Relaxed structures: P6/mmm BaAg5(0001) on Fm-3m CaF2(111)

3 cells of BaAg5(0001) on 7 of CaF2(111), with [01-10] along [2-31]; the film is strained by +0.6% and +0.6% in the plane and −0.4% along its normal. The learned potential PET-MAD placed the film on the substrate, for up to three pairs of terminations. DFT then relaxed up to 6 Å on each side of the interface, with the rest of the substrate held and the rest of the film rigid, and the same atoms of each slab alone.

The interface (45 Ag, 9 Ba, 42 Ca and 84 F atoms), relaxed in r2SCAN+rVV10:
180
Lattice="-1.9187 9.9698 0 -7.6747 -6.6465 0 0 0 44.8" pbc="T T F"
F -5.752 -3.321 6.726
F -7.67 0.002 6.726
F -3.833 0.002 6.726
F -9.589 3.325 6.726
F -5.752 3.325 6.726
F -1.914 3.325 6.726
F -3.833 6.649 6.726
Ca -7.673 -2.217 7.535
Ca -3.835 -2.217 7.535
Ca -5.754 1.106 7.535
Ca -1.917 1.106 7.535
Ca -7.673 4.429 7.535
Ca -3.835 4.429 7.535
Ca -1.917 7.753 7.535
F -7.67 -4.431 8.325
F -5.752 -1.108 8.325
F -1.914 -1.108 8.325
F -7.67 2.216 8.325
F -3.833 2.216 8.325
F -5.752 5.539 8.325
F -1.914 5.539 8.325
F -7.674 -2.216 9.867
F -3.837 -2.216 9.867
F -5.756 1.107 9.867
F -1.918 1.107 9.867
F -7.674 4.431 9.867
F -3.837 4.43 9.867
F -1.918 7.754 9.867
Ca -7.678 -4.432 10.651
Ca -5.76 -1.108 10.651
Ca -1.922 -1.108 10.651
Ca -7.678 2.215 10.651
Ca -3.841 2.215 10.651
Ca -5.76 5.538 10.651
Ca -1.922 5.538 10.651
F -5.756 -3.325 11.44
F -7.675 -0.002 11.44
F -3.837 -0.002 11.44
F -5.756 3.322 11.44
F -1.919 3.322 11.44
F -3.837 6.645 11.44
F -1.919 9.968 11.44
F -7.675 -4.431 13.011
F -5.756 -1.108 13.011
F -1.919 -1.108 13.011
F -7.675 2.216 13.011
F -3.837 2.216 13.011
F -5.756 5.539 13.011
F -1.919 5.539 13.011
Ca -5.756 -3.323 13.794
Ca -7.675 0 13.794
Ca -3.837 0 13.794
Ca 0 0 13.794
Ca -5.756 3.323 13.794
Ca -1.919 3.323 13.794
Ca -3.837 6.646 13.794
F -7.675 -2.216 14.578
F -3.837 -2.216 14.578
F -5.756 1.108 14.578
F -1.919 1.108 14.578
F -7.675 4.431 14.578
F -3.837 4.431 14.578
F -1.919 7.754 14.578
F -5.756 -3.323 16.144
F -7.675 0 16.144
F -3.837 0 16.144
F 0 0 16.144
F -5.756 3.323 16.144
F -1.919 3.323 16.144
F -3.837 6.646 16.144
Ca -7.675 -2.216 16.927
Ca -3.837 -2.216 16.927
Ca -5.756 1.108 16.927
Ca -1.919 1.108 16.927
Ca -7.675 4.431 16.927
Ca -3.837 4.431 16.927
Ca -1.919 7.754 16.927
F -7.675 -4.431 17.711
F -5.756 -1.108 17.711
F -1.919 -1.108 17.711
F -7.675 2.216 17.711
F -3.837 2.216 17.711
F -5.756 5.539 17.711
F -1.919 5.539 17.711
F -7.688 -2.236 19.275
F -3.83 -2.214 19.283
F -5.729 1.105 19.276
F -1.92 1.107 19.275
F -7.679 4.438 19.28
F -3.84 4.424 19.282
F -1.931 7.779 19.275
Ca -5.719 -1.123 20.021
Ca -7.686 2.257 20.02
Ca -1.95 5.51 20.024
Ca -7.704 -4.436 20.101
Ca -1.907 -1.08 20.101
Ca -3.815 2.192 20.098
Ca -5.756 5.54 20.062
F -7.677 0.002 20.684
F -5.807 -3.339 20.847
F -5.722 3.285 20.835
F -3.823 6.694 20.843
F -3.809 0 20.903
F -0.018 0.03 20.901
F -1.925 3.296 20.899
F -5.708 -1.135 22.334
F -7.696 2.285 22.337
F -5.756 5.539 22.312
F -1.968 5.494 22.342
F -1.885 -1.064 22.541
F -3.798 2.18 22.533
F -7.723 -4.434 22.563
Ca -7.673 0.005 22.871
Ca -5.801 -3.297 23.181
Ca -5.748 3.268 23.153
Ca -3.797 6.674 23.175
Ca -3.877 -0.055 23.355
Ca -9.531 3.316 23.378
Ca -1.948 3.379 23.382
F -5.941 1.001 23.902
F -1.712 7.632 23.948
F -3.851 -2.419 24.002
F -7.689 -1.967 23.96
F -7.445 4.531 24.04
F -4.032 4.552 24.026
F -1.934 1.091 24.243
Ba -7.738 -0.051 26.318
Ba -5.783 5.457 26.317
Ag -5.126 2.118 26.744
Ag -7.056 -3.381 26.754
Ag -4.566 -1.123 26.757
Ag -8.421 3.253 26.755
Ag -2.547 4.355 26.764
Ag -3.236 7.704 26.755
Ba -1.96 1.052 26.895
Ag -6.72 -5.039 29.015
Ag -5.792 -2.283 28.994
Ag -2.936 -1.764 29.012
Ag -4.871 0.487 29.032
Ag -6.754 2.71 28.967
Ag -3.909 3.292 29.007
Ag -0.983 3.85 29.033
Ag -2.921 6.032 28.985
Ag -1.938 8.771 29.03
Ba -7.719 -0.067 31.224
Ba -5.794 5.481 31.225
Ag -7.066 -3.387 31.267
Ag -4.525 -1.178 31.266
Ba -1.961 1.045 31.307
Ag -5.163 2.159 31.261
Ag -8.343 3.263 31.259
Ag -2.615 4.374 31.262
Ag -3.236 7.684 31.266
Ag -6.756 -5.048 33.534
Ag -5.799 -2.278 33.535
Ag -2.919 -1.722 33.534
Ag -4.837 0.49 33.534
Ag -6.756 2.709 33.534
Ag -3.88 3.26 33.535
Ag -1 3.817 33.534
Ag -2.918 6.029 33.534
Ag -1.961 8.799 33.535
Ag -7.076 -3.383 35.771
Ag -4.515 -1.166 35.772
Ag -5.157 2.156 35.771
Ag -8.352 3.265 35.772
Ag -2.596 4.373 35.772
Ag -3.239 7.695 35.771
Ba -7.715 -0.061 35.921
Ba -1.959 1.047 35.921
Ba -5.797 5.478 35.921
Ag -6.761 -5.044 38.001
Ag -5.801 -2.276 38.001
Ag -2.923 -1.72 38.002
Ag -4.843 0.495 38.001
Ag -6.761 2.711 38.002
Ag -3.883 3.263 38.001
Ag -1.004 3.819 38.002
Ag -2.924 6.034 38.001
Ag -1.964 8.801 38.001

The strained slab of P6/mmm BaAg5(0001) alone (45 Ag and 9 Ba atoms), relaxed in r2SCAN+rVV10:
54
Lattice="-1.9187 9.9698 0 -7.6747 -6.6465 0 0 0 25.6" pbc="T T F"
Ba -7.716 -0.066 7.073
Ba -1.96 1.041 7.073
Ba -5.797 5.472 7.073
Ag -7.053 -3.399 7.238
Ag -4.542 -1.166 7.235
Ag -5.134 2.139 7.238
Ag -8.38 3.265 7.235
Ag -2.624 4.373 7.235
Ag -3.216 7.678 7.238
Ag -6.757 -5.054 9.488
Ag -5.797 -2.283 9.488
Ag -2.92 -1.73 9.48
Ag -4.838 0.485 9.488
Ag -6.757 2.701 9.48
Ag -3.878 3.255 9.488
Ag -1.001 3.809 9.48
Ag -2.919 6.024 9.488
Ag -1.959 8.794 9.488
Ag -7.071 -3.395 11.738
Ag -4.523 -1.177 11.738
Ba -7.715 -0.069 11.749
Ba -1.959 1.038 11.749
Ag -5.152 2.143 11.738
Ag -8.361 3.254 11.738
Ag -2.605 4.362 11.738
Ba -5.797 5.469 11.749
Ag -3.233 7.682 11.738
Ag -6.754 -5.058 14.009
Ag -5.797 -2.288 14.01
Ag -2.917 -1.731 14.009
Ag -4.835 0.481 14.009
Ag -6.754 2.7 14.009
Ag -3.878 3.251 14.01
Ag -0.998 3.808 14.009
Ag -2.916 6.02 14.009
Ag -1.959 8.79 14.01
Ag -7.074 -3.392 16.246
Ag -4.513 -1.175 16.247
Ag -5.155 2.147 16.246
Ag -8.35 3.256 16.247
Ag -2.594 4.364 16.247
Ag -3.237 7.686 16.246
Ba -7.713 -0.07 16.396
Ba -1.957 1.038 16.396
Ba -5.795 5.469 16.396
Ag -6.76 -5.053 18.476
Ag -5.799 -2.285 18.476
Ag -2.921 -1.729 18.477
Ag -4.841 0.486 18.476
Ag -6.759 2.702 18.477
Ag -3.881 3.253 18.476
Ag -1.002 3.81 18.477
Ag -2.922 6.024 18.476
Ag -1.962 8.792 18.476

The interface (45 Ag, 9 Ba, 42 Ca and 84 F atoms), relaxed in r2SCAN+rVV10:
180
Lattice="-1.9187 9.9698 0 -7.6747 -6.6465 0 0 0 44.8" pbc="T T F"
F -5.752 -3.321 6.841
F -7.67 0.002 6.841
F -3.833 0.002 6.841
F -9.589 3.325 6.841
F -5.752 3.325 6.841
F -1.914 3.325 6.841
F -3.833 6.649 6.841
Ca -7.673 -2.217 7.65
Ca -3.835 -2.217 7.65
Ca -5.754 1.106 7.65
Ca -1.917 1.106 7.65
Ca -7.673 4.429 7.65
Ca -3.835 4.429 7.65
Ca -1.917 7.753 7.65
F -7.67 -4.431 8.441
F -5.752 -1.108 8.441
F -1.914 -1.108 8.441
F -7.67 2.216 8.441
F -3.833 2.216 8.441
F -5.752 5.539 8.441
F -1.914 5.539 8.441
F -7.674 -2.216 9.983
F -3.837 -2.216 9.983
F -5.756 1.107 9.983
F -1.918 1.107 9.983
F -7.674 4.431 9.983
F -3.837 4.43 9.983
F -1.918 7.754 9.983
Ca -7.678 -4.432 10.767
Ca -5.76 -1.108 10.767
Ca -1.922 -1.108 10.767
Ca -7.678 2.215 10.767
Ca -3.841 2.215 10.767
Ca -5.76 5.538 10.767
Ca -1.922 5.538 10.767
F -5.756 -3.325 11.555
F -7.675 -0.002 11.555
F -3.837 -0.002 11.555
F -5.756 3.322 11.555
F -1.919 3.322 11.555
F -3.837 6.645 11.555
F -1.919 9.968 11.555
F -7.675 -4.431 13.127
F -5.756 -1.108 13.127
F -1.919 -1.108 13.127
F -7.675 2.216 13.127
F -3.837 2.216 13.127
F -5.756 5.539 13.127
F -1.919 5.539 13.127
Ca -5.756 -3.323 13.91
Ca -7.675 0 13.91
Ca -3.837 0 13.91
Ca 0 0 13.91
Ca -5.756 3.323 13.91
Ca -1.919 3.323 13.91
Ca -3.837 6.646 13.91
F -7.675 -2.216 14.693
F -3.837 -2.216 14.693
F -5.756 1.108 14.693
F -1.919 1.108 14.693
F -7.675 4.431 14.693
F -3.837 4.431 14.693
F -1.919 7.754 14.693
F -5.756 -3.323 16.26
F -7.675 0 16.26
F -3.837 0 16.26
F 0 0 16.26
F -5.756 3.323 16.26
F -1.919 3.323 16.26
F -3.837 6.646 16.26
Ca -7.675 -2.216 17.043
Ca -3.837 -2.216 17.043
Ca -5.756 1.108 17.043
Ca -1.919 1.108 17.043
Ca -7.675 4.431 17.043
Ca -3.837 4.431 17.043
Ca -1.919 7.754 17.043
F -7.675 -4.431 17.826
F -5.756 -1.108 17.826
F -1.919 -1.108 17.826
F -7.675 2.216 17.826
F -3.837 2.216 17.826
F -5.756 5.539 17.826
F -1.919 5.539 17.826
F -7.675 -2.216 19.392
F -3.835 -2.217 19.394
F -5.757 1.107 19.39
F -1.919 1.107 19.392
F -7.674 4.43 19.391
F -3.838 4.432 19.392
F -1.919 7.751 19.393
Ca -7.676 -4.433 20.171
Ca -5.756 -1.109 20.172
Ca -1.919 -1.108 20.174
Ca -7.674 2.214 20.174
Ca -3.84 2.217 20.173
Ca -5.756 5.534 20.175
Ca -1.916 5.538 20.175
F -5.755 -3.325 20.956
F -7.672 0 20.963
F -3.84 0.004 20.957
F -9.589 3.318 20.956
F -5.759 3.32 20.961
F -1.922 3.322 20.957
F -3.836 6.643 20.967
F -7.678 -4.437 22.499
F -5.75 -1.109 22.506
F -1.919 -1.099 22.505
F -7.675 2.21 22.517
F -3.842 2.22 22.512
F -5.76 5.529 22.513
F -1.909 5.528 22.513
Ca -5.752 -3.334 23.288
Ca -7.658 -0.001 23.305
Ca -3.846 0.01 23.293
Ca -5.765 3.312 23.314
Ca -1.922 3.324 23.294
Ca -3.832 6.639 23.294
Ca -1.922 9.966 23.292
F -7.646 -2.239 24.066
F -3.818 -2.21 24.057
F -5.751 1.1 24.097
F -1.918 1.122 24.075
F -7.699 4.428 24.082
F -3.847 4.438 24.083
F -1.935 7.739 24.062
Ag -6.642 -2.036 26.577
Ag -3.713 -1.518 26.579
Ag -8.58 0.2 26.641
Ag -2.731 1.317 26.565
Ag -7.576 2.967 26.577
Ag -4.665 3.567 26.601
Ag -6.617 5.718 26.629
Ag -2.785 9.03 26.645
Ag -1.841 4.117 26.678
Ba -5.649 0.749 28.527
Ba -7.578 -4.795 28.661
Ba -3.747 6.284 28.746
Ag -5.047 -2.553 28.817
Ag -2.494 -0.35 28.817
Ag -8.824 1.878 28.847
Ag -3.11 2.919 28.837
Ag -6.288 4.036 28.831
Ag -8.176 -1.452 28.853
Ag -6.609 -2.025 31.074
Ag -3.747 -1.468 31.059
Ag -8.522 0.199 31.072
Ag -2.782 1.287 31.07
Ag -7.566 2.961 31.076
Ag -4.693 3.506 31.066
Ag -1.815 4.06 31.059
Ag -6.619 5.729 31.051
Ag -2.783 9.059 31.054
Ba -7.572 -4.795 33.331
Ag -5.014 -2.581 33.331
Ag -8.212 -1.473 33.331
Ag -2.456 -0.365 33.331
Ba -5.653 0.743 33.331
Ag -8.851 1.85 33.331
Ag -3.095 2.958 33.331
Ag -6.293 4.066 33.331
Ba -3.734 6.282 33.331
Ag -6.608 -2.024 35.59
Ag -3.736 -1.471 35.594
Ag -8.531 0.19 35.595
Ag -2.775 1.298 35.595
Ag -7.573 2.96 35.594
Ag -4.689 3.515 35.59
Ag -1.817 4.067 35.594
Ag -6.612 5.729 35.595
Ag -2.77 9.053 35.59
Ag -5.018 -2.575 37.856
Ag -8.21 -1.462 37.851
Ag -2.454 -0.355 37.851
Ag -8.855 1.856 37.856
Ag -3.099 2.964 37.856
Ag -6.292 4.076 37.851
Ba -7.572 -4.789 37.981
Ba -5.654 0.75 37.981
Ba -3.735 6.289 37.981

The strained slab of P6/mmm BaAg5(0001) alone (45 Ag and 9 Ba atoms), relaxed in r2SCAN+rVV10:
54
Lattice="-1.9187 9.9698 0 -7.6747 -6.6465 0 0 0 25.6" pbc="T T F"
Ag -6.61 -2.037 7.119
Ag -3.733 -1.482 7.116
Ag -8.529 0.179 7.116
Ag -2.773 1.286 7.116
Ag -7.57 2.949 7.116
Ag -4.692 3.502 7.119
Ag -1.814 4.056 7.116
Ag -6.611 5.717 7.116
Ag -2.773 9.041 7.119
Ba -7.57 -4.806 9.123
Ba -5.651 0.733 9.123
Ba -3.732 6.272 9.123
Ag -5.013 -2.591 9.345
Ag -8.208 -1.484 9.345
Ag -2.452 -0.376 9.345
Ag -8.85 1.84 9.345
Ag -3.094 2.948 9.345
Ag -6.289 4.055 9.345
Ag -6.609 -2.037 11.57
Ag -3.731 -1.484 11.572
Ag -8.527 0.178 11.572
Ag -2.771 1.286 11.572
Ag -7.569 2.947 11.572
Ag -4.69 3.501 11.57
Ag -1.813 4.055 11.572
Ag -6.609 5.717 11.572
Ag -2.772 9.04 11.57
Ba -7.567 -4.807 13.838
Ag -5.009 -2.592 13.838
Ag -8.207 -1.485 13.838
Ag -2.451 -0.377 13.838
Ba -5.648 0.732 13.838
Ag -8.846 1.839 13.838
Ag -3.09 2.947 13.838
Ag -6.288 4.054 13.838
Ba -3.729 6.27 13.838
Ag -6.603 -2.036 16.097
Ag -3.731 -1.483 16.1
Ag -8.526 0.178 16.101
Ag -2.77 1.286 16.101
Ag -7.568 2.948 16.1
Ag -4.684 3.503 16.097
Ag -1.812 4.056 16.1
Ag -6.607 5.717 16.101
Ag -2.765 9.042 16.097
Ag -5.013 -2.586 18.363
Ag -8.205 -1.474 18.358
Ag -2.449 -0.366 18.358
Ag -8.85 1.845 18.363
Ag -3.094 2.953 18.363
Ag -6.287 4.065 18.358
Ba -7.567 -4.8 18.488
Ba -5.649 0.738 18.488
Ba -3.73 6.277 18.488
